Relaxed point defects in SbIn2Zr3Pt3 (Imm2)

Each is one defect in a periodic cell, named by the atoms that it adds and removes. Nearby atoms may have rearranged, and its site needn't be the most stable one. Unless it was free, the lattice is the bulk crystal's, which may come from another functional.

One In vacancy (In11Pt18Sb6Zr18), relaxed in r2SCAN:
53
Lattice="6.6731 -6.8438 -3.2167 6.6731 6.8438 3.2167 4.4487 0 12.8669" pbc="T T T"
Pt 6.674 -4.574 -1.62
In 8.923 -4.566 0.014
Zr 6.67 -2.309 -0.014
Zr 11.13 -2.345 -0.046
Sb 4.428 -0.029 0.039
Sb 8.918 -0.03 0.033
Pt 4.457 -2.274 1.595
Pt 8.886 -2.28 1.581
Pt 4.452 2.248 1.563
Pt 8.895 2.252 1.557
Zr 8.894 -4.508 3.181
In 11.127 -2.254 3.207
Zr 8.898 -0.007 3.233
Zr 13.347 0.039 3.187
In 6.676 2.254 3.217
In 11.095 2.289 3.228
Zr 8.894 4.501 3.173
In 6.674 -2.265 3.257
Zr 4.45 -0.01 3.254
Pt 11.123 -4.568 4.781
Pt 11.131 0.012 4.827
Pt 6.679 4.581 4.786
Pt 2.205 0.003 4.859
Pt 6.687 -0.004 4.874
Zr 11.125 -2.348 6.334
Zr 6.675 2.343 6.389
Zr 11.126 2.345 6.401
In 8.939 -4.595 6.458
Zr 6.747 -2.327 6.45
Sb 4.445 -0.019 6.465
Sb 8.934 0.032 6.47
Sb 13.317 0.028 6.468
In 8.893 4.584 6.463
Pt 8.933 -2.269 8.037
Pt 13.315 -2.272 8.037
Pt 8.877 2.281 8.042
Pt 13.368 2.276 8.048
Zr 8.895 -4.51 9.635
Zr 4.449 -0.017 9.65
In 11.12 2.292 9.628
In 6.672 -2.266 9.68
Zr 8.883 0.013 9.667
Zr 13.361 0.01 9.669
In 6.636 2.248 9.672
Zr 8.824 4.52 9.66
Pt 11.12 4.558 11.234
Pt 6.682 0.007 11.283
Pt 11.121 0.005 11.272
Pt 15.564 0.005 11.284
Zr 11.122 2.291 12.787
Zr 6.676 2.332 12.855
In 8.899 4.575 12.898
Sb 11.123 6.839 16.08
